Relaxed structures: amorphous Co73B20Ge7

A learned potential made each cell by melting and quenching, and DFT then relaxed it at 0 K.

A cell of the glass, with its volume free (B20Co72Ge7), relaxed in r2SCAN:
99
Lattice="9.9819 0 0 0 9.9819 0 0 0 9.9819" pbc="T T T"
Co 8.85 3.567 0.139
Co 5.989 5.632 0.159
Co 8.401 6.236 0.183
Co 2.773 1.379 0.314
Co 4.986 1.902 0.253
B 4.754 4.096 0.316
Co 4.3 7.35 0.602
Co 6.747 0.446 0.707
Co 1.279 3.368 0.669
Co 6.608 3.369 0.698
Co 2.337 9.019 0.698
Co 8.904 1.378 0.845
Co 8.709 8.681 0.767
Co 0.609 7.204 1.232
B 1.108 1.065 1.325
B 1.465 5.338 1.261
Co 3.416 5.403 1.327
B 7.597 4.975 1.583
Co 3.829 3.201 1.867
Co 9.642 4.923 1.893
B 7.071 8.86 1.927
Co 5.003 8.969 1.932
Co 6.812 6.881 2.009
B 2.161 2.179 2.212
Co 0.322 9.412 2.256
Co 4.071 0.966 2.493
Co 8.121 3.192 2.569
Co 5.781 4.713 2.633
Ge 6.183 1.986 2.667
Co 2.497 7.861 2.701
Co 0.203 2.053 2.785
Co 8.088 0.371 2.964
Co 1.847 4.325 3.008
Co 4.595 6.83 3.123
Co 2.116 0.202 3.331
B 3.812 4.842 3.308
Co 8.772 7.944 3.259
Co 0.636 6.384 3.522
Co 8.082 5.65 3.608
Co 6.402 8.463 3.771
Co 4.587 2.883 4.242
Ge 9.692 3.895 4.229
B 6.255 6.274 4.197
Co 2.139 2.385 4.35
Co 3.979 8.94 4.287
B 3.733 1.02 4.464
Co 0.238 0.595 4.644
Co 5.765 0.702 4.641
Co 6.927 3.889 4.58
Co 2.772 6.368 4.603
Co 8.146 1.875 4.841
B 2.983 4.248 4.76
Co 0.993 8.352 4.77
Co 4.834 5.036 5.108
B 7.303 7.388 5.172
Co 8.494 9.112 5.392
Co 9.217 6.686 5.481
Co 1.277 4.745 5.729
Co 5.157 7.297 5.673
B 6.376 9.033 5.656
Co 2.524 0.665 6.009
B 4.482 1.498 5.991
Co 0.519 2.378 6.187
Co 6.962 5.663 6.298
Ge 2.909 8.205 6.344
B 9.007 0.917 6.421
Co 6.038 2.751 6.382
Co 8.606 3.915 6.391
Co 3.255 3.212 6.463
Co 7.063 0.654 6.767
Co 4.804 9.511 6.825
Co 3.282 5.823 6.973
Co 1.121 6.827 6.98
Co 0.484 9.685 7.026
B 9.264 8.06 7.149
Co 7.141 8.004 7.2
B 2.011 4.432 7.583
Ge 5.106 4.475 7.612
Co 8.981 6.054 7.757
Co 4.246 1.576 8.011
Co 5.181 6.896 8.132
Ge 1.668 2.025 8.202
Co 9.124 1.966 8.191
Co 0.239 4.103 8.202
Co 2.54 9.765 8.305
Co 7.386 4.34 8.434
B 7.113 6.429 8.569
Co 8.332 9.741 8.617
Ge 6.819 1.972 8.697
Co 2.967 7.603 8.738
B 8.352 7.742 8.799
Co 0.415 7.904 8.982
Co 3.257 3.608 9.091
Co 1.921 5.651 9.237
B 4.03 5.608 9.313
Ge 4.737 9.519 9.338
Co 0.55 0.236 9.582
Co 6.584 8.097 9.846
B 0.147 5.26 9.942

A cell of the glass, with its volume free (B20Co74Ge7), relaxed in r2SCAN:
101
Lattice="10.0561 0 0 0 10.0561 0 0 0 10.0561" pbc="T T T"
Co 1.843 1.872 0.125
B 2.799 6.214 0.112
Co 7.699 9.796 0.1
Ge 9.509 8.205 0.208
Co 4.394 4.845 0.342
Co 7.804 2.191 0.427
B 5.942 6.388 0.427
B 2.266 0.066 0.767
Co 8.319 6.175 0.777
Co 4.066 1.08 1.154
Co 5.719 3.029 1.329
B 10.001 5.047 1.409
Co 9.611 0.899 1.514
Co 3.113 3.162 1.495
Co 4.136 6.921 1.532
B 2.024 7.272 1.463
Co 6.581 7.926 1.594
Co 0.6 3.175 1.666
Ge 6.088 0.242 1.802
Co 2.113 5.299 1.918
Co 8.173 3.975 2
Co 1.038 9.111 1.973
Co 3.43 9.065 2.054
Co 6.046 5.461 2.167
Co 8.614 8.793 2.338
B 4.298 4.48 2.392
Co 0.176 6.857 2.408
Co 2.097 1.273 2.602
Co 7.422 1.721 2.891
B 9.272 2.409 2.905
Ge 8.002 6.3 3.143
Co 4.493 2.312 3.259
Co 10.022 4.649 3.483
Co 2.328 7.399 3.481
Ge 5.136 7.857 3.642
Ge 6.396 3.781 3.727
Co 2.616 3.77 3.762
B 0.333 8.406 3.844
Co 4.347 0.09 3.917
Co 9.567 0.324 3.911
B 1.715 5.559 3.93
Co 4.002 5.789 3.85
Co 6.847 9.563 4.011
Co 0.761 2.502 4.169
Co 2.015 9.584 4.219
Co 8.455 3.176 4.68
Co 8.474 8.01 4.693
B 7.912 1.214 4.762
Co 6.168 6.016 4.873
Co 0.384 6.631 4.952
Co 3.004 1.699 5.146
B 1.082 0.873 5.229
Co 5.934 1.63 5.167
Co 8.345 5.479 5.445
Ge 4.234 3.787 5.57
Co 0.416 4.197 5.832
Co 2.506 5.554 5.765
Co 0.144 9.052 5.884
B 3.4 9.845 5.862
Co 2.369 7.962 5.977
Co 5.335 9.307 5.96
Co 9.577 1.631 6.149
B 1.418 2.389 6.214
Co 6.459 3.825 6.166
Co 7.789 10.033 6.254
B 7.609 2.124 6.396
Co 4.579 6.674 6.45
Co 7.026 7.779 6.467
B 1.038 6.59 6.77
Co 1.856 0.439 7.088
Co 4.305 1.316 7.16
Co 9.099 6.776 7.224
Co 2.558 3.728 7.269
Co 8.491 3.832 7.414
B 9.933 0.2 7.535
Co 6.733 5.727 7.505
Co 3.68 8.714 7.681
B 5.546 8.012 7.785
Co 4.675 4.662 7.971
Co 0.462 5.031 7.987
Co 0.979 8.217 8.034
Co 2.51 6.278 8.118
Co 8.623 8.911 8.103
B 2.529 1.981 8.246
Co 0.584 2.518 8.155
Co 6.237 9.93 8.151
Co 8.412 1.375 8.332
Ge 6.267 2.525 8.343
B 8.48 5.577 8.779
Co 4.586 6.813 9.039
Co 3.389 0.351 9.125
Co 7.072 7.426 9.121
Co 4.071 2.747 9.318
Co 0.568 0.09 9.398
Co 2.035 4.208 9.625
Co 9.371 4.05 9.799
Co 6.856 4.581 9.767
Co 2.535 8.265 9.873
B 9.863 2.072 9.954
Co 0.761 6.279 10.049
Co 5.075 8.873 10.051

A cell of the glass, with its volume free (B20Co72Ge7), relaxed in r2SCAN:
99
Lattice="9.9504 0 0 0 9.9504 0 0 0 9.9504" pbc="T T T"
Co 7.956 9.658 0.012
Co 2.889 0.311 0.097
Co 6.587 1.808 0.098
Co 8.98 2.497 0.069
Ge 0.995 8.67 0.45
Co 7.671 5.651 0.455
Co 5.582 4.376 0.586
Co 1.263 5.979 0.593
B 7.408 3.566 0.854
B 4.447 7.874 1.019
B 4.849 1.122 1.091
Co 6.588 7.86 1.203
Co 9.534 4.353 1.354
B 3.836 3.793 1.453
Co 3.73 5.909 1.48
Co 9.033 7.29 1.55
Co 0.699 1.999 1.74
B 5.989 6.049 1.736
Co 9.296 0.018 1.806
Co 3.129 1.922 1.915
Co 6.581 0.361 2.015
Co 2.559 7.886 1.956
Co 1.966 4.112 2.11
Co 8.174 2.161 2.231
Co 5.648 2.7 2.292
Co 4.101 9.664 2.323
B 7.83 8.674 2.49
Co 7.46 4.554 2.657
B 1.856 6.063 2.668
Co 4.858 7.487 2.984
Ge 1.386 9.576 2.968
Co 5.192 5.032 3.254
B 3.268 5.129 3.309
Co 9.758 5.879 3.309
B 8.138 0.244 3.49
B 1.626 2.664 3.524
Co 7.178 6.791 3.545
B 1.142 7.449 3.484
Co 3.598 3.204 3.833
Ge 9.435 3.554 3.844
Co 4.86 1.189 3.911
Co 9.274 8.396 3.873
Co 9.897 1.26 4.041
Co 6.326 9.045 3.974
Co 2.571 1.023 4.293
Co 7.028 1.854 4.294
Co 2.956 6.784 4.325
B 5.582 3.389 4.366
Co 1.681 4.669 4.494
Co 3.844 9.016 4.71
B 6.201 5.105 4.907
B 8.714 6.814 4.958
Co 8.126 5.017 5.145
Co 5.179 6.939 5.266
Co 0.789 6.843 5.387
Co 4.141 4.736 5.539
Co 1.132 9.238 5.472
Co 8.233 0.138 5.573
Co 1.493 2.62 5.645
Co 5.573 0.117 5.917
B 9.25 8.248 5.883
Co 8.719 2.692 6.024
Co 7.19 7.936 5.97
Co 3.946 2.113 6.122
B 2.36 5.757 6.121
B 2.702 0.317 6.239
Co 6.423 3.477 6.171
B 6.971 1.599 6.343
Co 0.342 4.66 6.449
Co 2.895 7.914 6.586
Ge 0.247 0.912 6.789
Co 6.433 5.723 7.042
Co 8.893 6.487 7.045
B 8.265 4.487 7.068
B 0.55 7.858 7.101
Co 2.456 3.971 7.35
Co 3.856 6.036 7.528
Co 5.153 7.911 7.472
Co 8.951 9 7.755
Co 3.979 9.922 7.819
Co 5.614 1.803 7.863
Ge 6.659 9.675 7.916
Co 2.386 1.701 8.02
Co 0.193 2.91 7.977
Ge 4.98 4.033 8.04
Co 1.435 6.278 7.955
Co 8.179 1.44 8.081
Co 1.629 9.19 8.082
Co 7.335 3.75 8.675
Ge 7.315 7.294 8.709
Co 9.585 4.888 8.955
Co 9.602 7.25 9.238
Co 3.212 7.714 9.329
Co 0.399 0.8 9.373
Co 3.155 4.897 9.491
Co 5.258 6.479 9.494
Co 4.074 2.446 9.69
Co 1.574 3.169 9.844
Co 5.235 9.447 9.896

A cell of the glass, with its volume free (B20Co74Ge7), relaxed in r2SCAN:
101
Lattice="10.028 0 0 0 10.028 0 0 0 10.028" pbc="T T T"
Co 4.597 5.493 0.103
Co 7.384 2.196 0.194
Co 0.439 6.278 0.183
B 9.313 2.603 0.433
Ge 0.238 8.78 0.444
Co 1.002 3.755 0.478
Co 5.258 8.097 0.466
Co 2.813 1.988 0.614
B 8.335 6.03 0.703
Ge 5.121 2.998 0.894
B 2.308 5.973 0.934
Co 7.572 7.826 0.942
Co 6.903 4.476 1.136
Co 8.638 0.239 1.18
B 6.048 6.396 1.457
Co 0.863 1.077 1.594
Co 3.097 4.281 1.58
Ge 3.567 9.513 1.571
Ge 6.315 0.364 1.694
Co 9.268 4.599 1.683
Co 3.932 6.75 2.064
Co 1.751 7.863 2.11
Co 9.469 6.983 2.38
Co 8.879 2.316 2.461
B 8.06 8.754 2.537
Co 1.328 5.558 2.697
Co 3.85 2.419 2.821
Ge 1.172 3.011 2.911
Co 5.152 4.845 2.892
Co 7.481 6.016 2.894
Co 6.032 8.148 2.862
Co 9.988 9.268 2.94
Co 6.436 2.526 2.975
B 7.769 3.997 3.001
Co 2.393 0.475 3.482
Co 4.948 0.584 3.625
Co 7.758 0.422 3.676
Co 3.86 8.502 3.755
Co 9.465 4.537 4.015
Co 2.892 4.183 4.056
Co 0.143 1.065 4.3
Co 2.876 6.535 4.27
B 5.053 3.281 4.382
Co 8.122 8.016 4.401
Co 0.575 7.414 4.459
Ge 6.165 6.551 4.711
Co 6.817 4.241 4.798
Co 8.414 2.488 4.901
B 9.529 9.307 4.931
Co 6.036 9.149 5.094
Co 6.212 1.618 5.332
Co 3.593 2.272 5.31
B 1.894 1.143 5.366
Co 1.137 2.993 5.406
Co 4.375 5.099 5.529
Co 1.198 5.344 5.533
B 2.548 8.053 5.592
Co 3.647 9.966 5.635
Co 8.548 5.888 5.77
B 9.581 4.104 5.983
Co 4.517 7.615 5.983
Co 1.174 9.482 6.03
Co 8.008 0.131 6.05
B 1.088 7.303 6.429
Co 9.268 8.093 6.602
Co 5.421 3.335 6.675
Co 9.711 1.594 6.847
Co 6.981 7.57 6.822
Co 2.791 3.965 6.897
Co 6.218 5.471 6.985
Co 7.999 3.7 7.106
Co 2.716 6.408 7.129
Co 2.218 1.549 7.338
Ge 4.572 1.357 7.43
Co 3.02 8.823 7.545
Co 5.52 9.352 7.537
Co 0.128 5.921 7.74
Co 7.113 1.505 7.845
Co 0.517 3.633 7.77
B 8.097 5.768 7.775
B 7.58 9.163 7.786
B 4.38 4.997 7.919
B 1.093 0.055 7.973
Co 4.781 7.061 8.253
Co 0.966 8.064 8.34
Co 9.197 9.961 8.514
B 8.817 2.409 8.648
Co 4.026 3.167 8.823
Co 6.308 3.851 8.829
B 2.084 2.988 8.898
Co 8.639 7.539 8.855
B 6.56 8.046 8.857
Co 2.418 5.068 9.074
B 4.138 8.98 9.12
Co 0.64 1.67 9.277
Co 8.734 4.475 9.361
Co 6.77 6.12 9.359
Co 7.002 9.828 9.576
Co 2.281 9.884 9.631
Co 2.878 7.427 9.745
Co 4.788 0.734 9.785
